Relaxed structures: Fm-3m PtSn2(110) on F-43m AlSb(110)

1 cell of PtSn2(110) on 1 of AlSb(110), with [1-10] along [1-10]; the film is strained by −4.5% and −4.5% in the plane and +5.6% along its normal. The learned potential PET-MAD placed the film on the substrate, for up to three pairs of terminations. DFT then relaxed up to 6 Å on each side of the interface, with the rest of the substrate held and the rest of the film rigid, and the same atoms of each slab alone.

The strained slab of Fm-3m PtSn2(110) alone (6 Pt and 12 Sn atoms), relaxed in r2SCAN+rVV10:
18
Lattice="4.3594 0 0 0 6.1652 0 0 0 25.6" pbc="T T F"
Sn 2.179 0.403 6.716
Sn 2.18 3.327 6.715
Pt 0 4.948 7.006
Sn 0 0.294 9.18
Sn 0 3.436 9.179
Pt 2.18 1.865 9.291
Sn 2.18 0.378 11.594
Sn 2.181 3.351 11.596
Pt 0.001 4.946 11.595
Sn 0.001 0.268 14.007
Pt 2.181 1.864 14.006
Sn 0.001 3.46 14.004
Pt 0.001 4.946 16.317
Sn 2.18 0.354 16.418
Sn 2.181 3.373 16.416
Pt 2.175 1.866 18.621
Sn 4.356 0.242 18.889
Sn 4.354 3.484 18.882
